Relaxed structures: Mg3RhPt2

One point defect at a time was put into Mg3RhPt2: Pt-on-Mg antisite (next to 7 Pt and 1 Rh); Rh vacancy; Pt vacancy (site 2 of 3). The perfect cell has 48 atoms. Its lattice was held, and the atoms relaxed.

Mg3RhPt2 (P-3m1), relaxed in PBEsol:
{"group": "P-3m1", "cell": {"a": 4.392, "c": 10.753}, "sites": [["Mg", "2c", 0, 0, 0.2476], ["Mg", "2d", "1/3", "2/3", 0.4148], ["Mg", "2d", "1/3", "2/3", 0.9173], ["Pt", "1a", 0, 0, 0], ["Pt", "1b", 0, 0, 0.5], ["Pt", "2d", "1/3", "2/3", 0.667], ["Rh", "2d", "1/3", "2/3", 0.167]]}

A neutral Pt-on-Mg antisite (next to 7 Pt and 1 Rh) in Mg3RhPt2 (P-3m1), 48-atom cell, relaxed in r2SCAN:
{"group": "P3m1", "cell": {"a": 8.807, "c": 10.778}, "sites": [["Mg", "1a", 0, 0, 0.083], ["Mg", "1b", "1/3", "2/3", 0.2485], ["Mg", "1b", "1/3", "2/3", 0.753], ["Mg", "1c", "2/3", "1/3", 0.4137], ["Mg", "1c", "2/3", "1/3", 0.9163], ["Mg", "3d", 0.0001, 0.5001, 0.0827], ["Mg", "3d", 0.0004, 0.5002, 0.5852], ["Mg", "3d", 0.1648, 0.3297, 0.417], ["Mg", "3d", 0.1668, 0.3337, 0.9179], ["Mg", "3d", 0.3309, 0.1655, 0.7506], ["Mg", "3d", 0.3336, 0.1668, 0.2474], ["Pt", "1a", 0, 0, 0.3308], ["Pt", "1a", 0, 0, 0.5845], ["Pt", "1b", "1/3", "2/3", 0.0009], ["Pt", "1b", "1/3", "2/3", 0.4994], ["Pt", "1c", "2/3", "1/3", 0.667], ["Pt", "3d", 0.0005, 0.5002, 0.3327], ["Pt", "3d", 0.1678, 0.3355, 0.669], ["Pt", "3d", 0.3334, 0.1667, 0.9995], ["Pt", "3d", 0.3367, 0.1683, 0.4991], ["Rh", "1a", 0, 0, 0.8332], ["Rh", "1c", "2/3", "1/3", 0.1657], ["Rh", "3d", 0.0001, 0.5001, 0.8332], ["Rh", "3d", 0.1667, 0.3334, 0.1671]]}

A neutral Pt-on-Mg antisite (next to 7 Pt and 1 Rh) in Mg3RhPt2 (P-3m1), 48-atom cell, relaxed in PBEsol:
{"group": "P3m1", "cell": {"a": 8.785, "c": 10.753}, "sites": [["Mg", "1a", 0, 0, 0.0831], ["Mg", "1b", "1/3", "2/3", 0.2484], ["Mg", "1b", "1/3", "2/3", 0.7529], ["Mg", "1c", "2/3", "1/3", 0.4137], ["Mg", "1c", "2/3", "1/3", 0.9162], ["Mg", "3d", 0.0001, 0.5001, 0.0828], ["Mg", "3d", 0.0004, 0.5002, 0.5853], ["Mg", "3d", 0.165, 0.33, 0.4168], ["Mg", "3d", 0.1669, 0.3337, 0.9178], ["Mg", "3d", 0.3312, 0.1656, 0.7506], ["Mg", "3d", 0.3335, 0.1668, 0.2475], ["Pt", "1a", 0, 0, 0.3316], ["Pt", "1a", 0, 0, 0.5846], ["Pt", "1b", "1/3", "2/3", 0.0009], ["Pt", "1b", "1/3", "2/3", 0.4997], ["Pt", "1c", "2/3", "1/3", 0.6665], ["Pt", "3d", 0.0004, 0.5002, 0.333], ["Pt", "3d", 0.1674, 0.3347, 0.6684], ["Pt", "3d", 0.3333, 0.1666, 0.9995], ["Pt", "3d", 0.3358, 0.1679, 0.4993], ["Rh", "1a", 0, 0, 0.8326], ["Rh", "1c", "2/3", "1/3", 0.1658], ["Rh", "3d", 0.0001, 0.5, 0.8332], ["Rh", "3d", 0.1667, 0.3333, 0.1671]]}

A neutral Rh vacancy in Mg3RhPt2 (P-3m1), 48-atom cell, relaxed in r2SCAN:
{"group": "P3m1", "cell": {"a": 8.807, "c": 10.778}, "sites": [["Mg", "1a", 0, 0, 0.0795], ["Mg", "1a", 0, 0, 0.5895], ["Mg", "1b", "1/3", "2/3", 0.2455], ["Mg", "1b", "1/3", "2/3", 0.7512], ["Mg", "1c", "2/3", "1/3", 0.4172], ["Mg", "1c", "2/3", "1/3", 0.9178], ["Mg", "3d", 0.0016, 0.5008, 0.083], ["Mg", "3d", 0.1652, 0.3303, 0.9156], ["Mg", "3d", 0.1665, 0.333, 0.4134], ["Mg", "3d", 0.3294, 0.1647, 0.7541], ["Mg", "3d", 0.3329, 0.1665, 0.2494], ["Mg", "3d", 0.5005, 0.0011, 0.5845], ["Pt", "1a", 0, 0, 0.3329], ["Pt", "1b", "1/3", "2/3", 0.4955], ["Pt", "1b", "1/3", "2/3", 0.9981], ["Pt", "1c", "2/3", "1/3", 0.6692], ["Pt", "3d", 0.1682, 0.3364, 0.6652], ["Pt", "3d", 0.3311, 0.1655, 0.5022], ["Pt", "3d", 0.3366, 0.1683, 0.0022], ["Pt", "3d", 0.5002, 0.0005, 0.3325], ["Rh", "1c", "2/3", "1/3", 0.171], ["Rh", "3d", 0.1655, 0.331, 0.1647], ["Rh", "3d", 0.5001, 0.0002, 0.8331]]}

A neutral Rh vacancy in Mg3RhPt2 (P-3m1), 48-atom cell, relaxed in PBEsol:
{"group": "P3m1", "cell": {"a": 8.785, "c": 10.753}, "sites": [["Mg", "1a", 0, 0, 0.079], ["Mg", "1a", 0, 0, 0.5903], ["Mg", "1b", "1/3", "2/3", 0.2453], ["Mg", "1b", "1/3", "2/3", 0.7513], ["Mg", "1c", "2/3", "1/3", 0.4174], ["Mg", "1c", "2/3", "1/3", 0.9177], ["Mg", "3d", 0.0018, 0.5009, 0.0831], ["Mg", "3d", 0.1648, 0.3295, 0.9152], ["Mg", "3d", 0.1665, 0.3331, 0.413], ["Mg", "3d", 0.3286, 0.1643, 0.7544], ["Mg", "3d", 0.3329, 0.1664, 0.2496], ["Mg", "3d", 0.5007, 0.0014, 0.5846], ["Pt", "1a", 0, 0, 0.3332], ["Pt", "1b", "1/3", "2/3", 0.4956], ["Pt", "1b", "1/3", "2/3", 0.9978], ["Pt", "1c", "2/3", "1/3", 0.6693], ["Pt", "3d", 0.1686, 0.3372, 0.6643], ["Pt", "3d", 0.3309, 0.1654, 0.5023], ["Pt", "3d", 0.3373, 0.1686, 0.0027], ["Pt", "3d", 0.5002, 0.0005, 0.3328], ["Rh", "1c", "2/3", "1/3", 0.171], ["Rh", "3d", 0.1654, 0.3308, 0.1645], ["Rh", "3d", 0.5001, 0.0002, 0.8331]]}

A neutral Pt vacancy (site 2 of 3) in Mg3RhPt2 (P-3m1), 48-atom cell, relaxed in r2SCAN:
{"group": "P-3m1", "cell": {"a": 8.807, "c": 10.778}, "sites": [["Mg", "2c", 0, 0, 0.2519], ["Mg", "2d", "1/3", "2/3", 0.4145], ["Mg", "2d", "1/3", "2/3", 0.9151], ["Mg", "6i", 0.0013, 0.5007, 0.7525], ["Mg", "6i", 0.1638, 0.3275, 0.5828], ["Mg", "6i", 0.1665, 0.333, 0.0812], ["Pt", "1a", 0, 0, 0], ["Pt", "2d", "1/3", "2/3", 0.6652], ["Pt", "3e", 0, 0.5, 0], ["Pt", "3f", 0, 0.5, 0.5], ["Pt", "6i", 0.1683, 0.3367, 0.3309], ["Rh", "2d", "1/3", "2/3", 0.1629], ["Rh", "6i", 0.1654, 0.3308, 0.8304]]}

A neutral Pt vacancy (site 2 of 3) in Mg3RhPt2 (P-3m1), 48-atom cell, relaxed in PBEsol:
{"group": "P-3m1", "cell": {"a": 8.785, "c": 10.753}, "sites": [["Mg", "2c", 0, 0, 0.2525], ["Mg", "2d", "1/3", "2/3", 0.4144], ["Mg", "2d", "1/3", "2/3", 0.9148], ["Mg", "6i", 0.0017, 0.5008, 0.7526], ["Mg", "6i", 0.1633, 0.3265, 0.5825], ["Mg", "6i", 0.1665, 0.333, 0.081], ["Pt", "1a", 0, 0, 0], ["Pt", "2d", "1/3", "2/3", 0.6645], ["Pt", "3e", 0, 0.5, 0], ["Pt", "3f", 0, 0.5, 0.5], ["Pt", "6i", 0.1688, 0.3375, 0.3304], ["Rh", "2d", "1/3", "2/3", 0.1629], ["Rh", "6i", 0.1653, 0.3307, 0.8303]]}
